Relaxed structures: Nb4MoS10

One point defect at a time was put into Nb4MoS10: S vacancy (site 1 of 10); Nb vacancy (site 3 of 4). The perfect cell has 45 atoms. Its lattice was held, and the atoms relaxed.

A neutral S vacancy (site 1 of 10) in Nb4MoS10 (R3m), 45-atom cell, relaxed in r2SCAN+D3(BJ):
44
Lattice="4.9529 -2.8595 0 0 5.7191 0 -1.651 0.9532 30.2315" pbc="T T T"
Nb 0 0 0.206
Nb 3.302 0 0.206
Nb 1.651 2.86 0.206
S 3.301 -1.906 1.772
S 1.651 0.953 1.772
S 0 3.813 1.772
S 0 0 4.717
S 3.302 0 4.717
S 1.651 2.859 4.717
Mo 1.651 -0.953 6.226
Mo 0 1.906 6.226
Mo 3.302 1.906 6.226
S 0 0 7.737
S 3.302 0 7.737
S 1.651 2.859 7.737
S 1.65 -0.953 10.678
S 0.002 1.907 10.678
S 3.302 1.904 10.678
Nb 3.302 -1.907 12.23
Nb 1.651 0.953 12.236
Nb 0 3.812 12.236
S 1.655 -0.956 13.8
S -0.003 1.904 13.8
S 3.302 1.91 13.8
S 1.651 0.953 16.629
S 0 3.813 16.629
S 3.302 -1.906 17.251
Nb 3.302 0.221 18.25
Nb 1.46 2.749 18.25
Nb 0.191 -0.111 18.25
S 1.651 0.953 19.876
S 0 3.813 19.876
S -0.005 0.003 22.797
S 3.301 -0.005 22.797
S 1.655 2.863 22.797
Nb 1.647 -0.951 24.36
Nb 0.003 1.909 24.36
Nb 3.301 1.903 24.36
S -0.002 0.001 25.921
S 3.301 -0.001 25.921
S 1.652 2.86 25.921
S 1.651 -0.953 28.879
S 0 1.907 28.879
S 3.302 1.907 28.879

A neutral S vacancy (site 1 of 10) in Nb4MoS10 (R3m), 45-atom cell, relaxed in rVV10:
44
Lattice="5.0163 -2.8961 0 0 5.7923 0 -1.6721 0.9654 30.4109" pbc="T T T"
Nb -0.001 0 0.207
Nb 3.344 0 0.207
Nb 1.672 2.896 0.207
S 3.344 -1.93 1.796
S 1.672 0.966 1.796
S -0.001 3.862 1.796
S 0 0 4.727
S 3.344 0 4.727
S 1.672 2.896 4.727
Mo 1.672 -0.966 6.258
Mo 0 1.931 6.258
Mo 3.345 1.931 6.258
S 0 0 7.793
S 3.345 0 7.793
S 1.673 2.896 7.793
S 1.671 -0.965 10.726
S 0.002 1.931 10.726
S 3.345 1.928 10.726
Nb 3.345 -1.931 12.298
Nb 1.673 0.965 12.305
Nb 0.001 3.861 12.305
S 1.677 -0.968 13.892
S -0.004 1.928 13.892
S 3.345 1.936 13.892
S 1.672 0.965 16.715
S 0 3.862 16.715
S 3.343 -1.93 17.391
Nb 0.205 -0.119 18.365
Nb 3.345 0.237 18.365
Nb 1.467 2.777 18.365
S 1.673 0.965 20.017
S 0.001 3.861 20.017
S -0.006 0.003 22.918
S 3.344 -0.006 22.918
S 1.677 2.899 22.918
Nb 1.668 -0.963 24.502
Nb 0.002 1.933 24.502
Nb 3.344 1.928 24.502
S -0.001 0.001 26.085
S 3.344 0 26.085
S 1.672 2.897 26.085
S 1.672 -0.965 29.039
S -0.001 1.931 29.039
S 3.344 1.931 29.039

A neutral S vacancy (site 1 of 10) in Nb4MoS10 (R3m), 45-atom cell, relaxed in r2SCAN+D3(BJ)-ATM:
44
Lattice="4.96 -2.8637 0 0 5.7273 0 -1.6533 0.9546 30.5352" pbc="T T T"
Nb 0 0 0.208
Nb 3.306 0 0.208
Nb 1.653 2.864 0.208
S 3.306 -1.909 1.773
S 1.653 0.955 1.773
S 0 3.818 1.773
S 0 0 4.781
S 3.307 0 4.781
S 1.654 2.864 4.781
Mo 1.654 -0.955 6.29
Mo 0 1.909 6.29
Mo 3.307 1.909 6.29
S 0 0 7.801
S 3.307 0 7.801
S 1.654 2.864 7.801
S 1.653 -0.954 10.8
S 0.002 1.91 10.8
S 3.307 1.907 10.8
Nb 3.307 -1.909 12.352
Nb 1.654 0.954 12.358
Nb 0 3.818 12.358
S 1.657 -0.957 13.922
S -0.003 1.907 13.922
S 3.307 1.913 13.922
S 1.654 0.954 16.805
S 0 3.818 16.805
S 3.307 -1.91 17.443
Nb 0.195 -0.113 18.428
Nb 3.307 0.225 18.428
Nb 1.459 2.751 18.428
S 1.653 0.955 20.055
S 0 3.818 20.055
S -0.004 0.002 23.044
S 3.306 -0.004 23.044
S 1.657 2.866 23.044
Nb 1.65 -0.953 24.607
Nb 0.002 1.911 24.607
Nb 3.306 1.906 24.607
S -0.001 0.001 26.167
S 3.306 -0.001 26.167
S 1.654 2.864 26.167
S 1.653 -0.954 29.185
S 0 1.909 29.185
S 3.306 1.909 29.185

A neutral Nb vacancy (site 3 of 4) in Nb4MoS10 (R3m), 45-atom cell, relaxed in r2SCAN+D3(BJ):
44
Lattice="4.9529 -2.8595 0 0 5.7191 0 -1.651 0.9532 30.2315" pbc="T T T"
Nb 3.227 -0.039 0.197
Nb 1.574 2.818 0.205
Nb 4.876 2.822 0.2
S 1.577 0.913 1.766
S -0.077 3.775 1.762
S 3.228 3.776 1.764
S 3.281 0 4.7
S 1.631 2.859 4.7
S -0.02 5.719 4.7
Mo -0.019 1.907 6.209
Mo 3.282 1.907 6.209
Mo 1.632 4.766 6.209
S 3.283 0.001 7.72
S 1.632 2.86 7.72
S -0.019 5.72 7.72
S 1.682 -0.924 10.65
S 0.031 1.935 10.65
S 3.333 1.935 10.65
Nb 3.335 -1.876 12.211
Nb 1.684 0.983 12.21
Nb 0.033 3.843 12.21
S 1.685 -0.922 13.773
S 0.034 1.937 13.773
S 3.336 1.937 13.773
S 3.388 -1.834 16.722
S 1.737 1.026 16.725
S 0.086 3.883 16.723
Nb 0.087 0.071 18.281
Nb 3.388 0.075 18.282
Nb 1.739 2.933 18.282
S 3.396 -1.831 19.84
S 1.737 1.028 19.852
S 0.087 3.886 19.851
S 1.901 2.991 22.672
S 3.257 -0.023 22.773
S 0.013 0.47 23.889
Nb 3.102 1.728 24.176
Nb 1.71 4.532 24.593
S -0.187 5.444 25.83
S 1.494 2.617 25.875
S 3.076 -0.109 26.01
S -0.077 1.866 28.875
S 3.229 1.868 28.869
S 1.569 4.723 28.874

A neutral Nb vacancy (site 3 of 4) in Nb4MoS10 (R3m), 45-atom cell, relaxed in rVV10:
44
Lattice="5.0163 -2.8961 0 0 5.7923 0 -1.6721 0.9654 30.4109" pbc="T T T"
Nb 3.281 -0.017 0.196
Nb 1.607 2.875 0.206
Nb 4.951 2.88 0.201
S 1.61 0.946 1.788
S -0.066 3.844 1.784
S 3.282 3.846 1.787
S 3.317 0.011 4.714
S 1.645 2.908 4.714
S -0.027 5.803 4.714
Mo -0.027 1.942 6.246
Mo 3.318 1.942 6.246
Mo 1.646 4.839 6.246
S 3.318 0.012 7.78
S 1.646 2.908 7.78
S -0.026 5.804 7.78
S 1.688 -0.935 10.703
S 0.016 1.961 10.703
S 3.361 1.961 10.703
Nb 3.362 -1.9 12.286
Nb 1.69 0.996 12.285
Nb 0.018 3.892 12.285
S 1.691 -0.934 13.87
S 0.019 1.962 13.87
S 3.363 1.962 13.87
S 3.437 -1.881 16.815
S 1.765 1.015 16.818
S 0.093 3.91 16.817
Nb 0.095 0.048 18.395
Nb 3.438 0.052 18.397
Nb 1.767 2.946 18.397
S 3.446 -1.879 19.977
S 1.765 1.016 19.991
S 0.094 3.912 19.988
S 1.921 3.043 22.797
S 3.367 -0.023 22.898
S 0.026 0.421 23.954
Nb 3.136 1.737 24.297
Nb 1.719 4.556 24.773
S -0.204 5.55 25.963
S 1.494 2.63 26.054
S 3.123 -0.122 26.167
S -0.065 1.912 29.033
S 3.286 1.914 29.024
S 1.602 4.805 29.033

A neutral Nb vacancy (site 3 of 4) in Nb4MoS10 (R3m), 45-atom cell, relaxed in r2SCAN+D3(BJ)-ATM:
44
Lattice="4.96 -2.8637 0 0 5.7273 0 -1.6533 0.9546 30.5352" pbc="T T T"
Nb 3.231 -0.042 0.199
Nb 1.576 2.819 0.206
Nb 4.883 2.823 0.202
S 1.579 0.911 1.766
S -0.077 3.777 1.763
S 3.232 3.778 1.765
S 3.287 -0.002 4.764
S 1.633 2.862 4.763
S -0.02 5.725 4.763
Mo -0.019 1.908 6.272
Mo 3.288 1.908 6.272
Mo 1.634 4.771 6.273
S 3.288 -0.001 7.783
S 1.635 2.863 7.783
S -0.018 5.726 7.783
S 1.686 -0.925 10.773
S 0.032 1.939 10.773
S 3.339 1.939 10.773
Nb 3.34 -1.879 12.334
Nb 1.687 0.985 12.334
Nb 0.033 3.849 12.334
S 1.688 -0.923 13.896
S 0.034 1.94 13.896
S 3.341 1.94 13.896
S 3.394 -1.83 16.904
S 1.741 1.034 16.907
S 0.088 3.896 16.906
Nb 0.089 0.078 18.463
Nb 3.395 0.081 18.465
Nb 1.742 2.944 18.464
S 3.401 -1.827 20.022
S 1.741 1.036 20.033
S 0.089 3.899 20.032
S 1.904 2.996 22.918
S 3.254 -0.026 23.017
S 0.01 0.465 24.139
Nb 3.104 1.728 24.416
Nb 1.713 4.538 24.846
S 1.499 2.618 26.121
S -0.191 5.444 26.077
S 3.076 -0.108 26.262
S -0.077 1.866 29.18
S 3.233 1.867 29.174
S 1.572 4.727 29.179
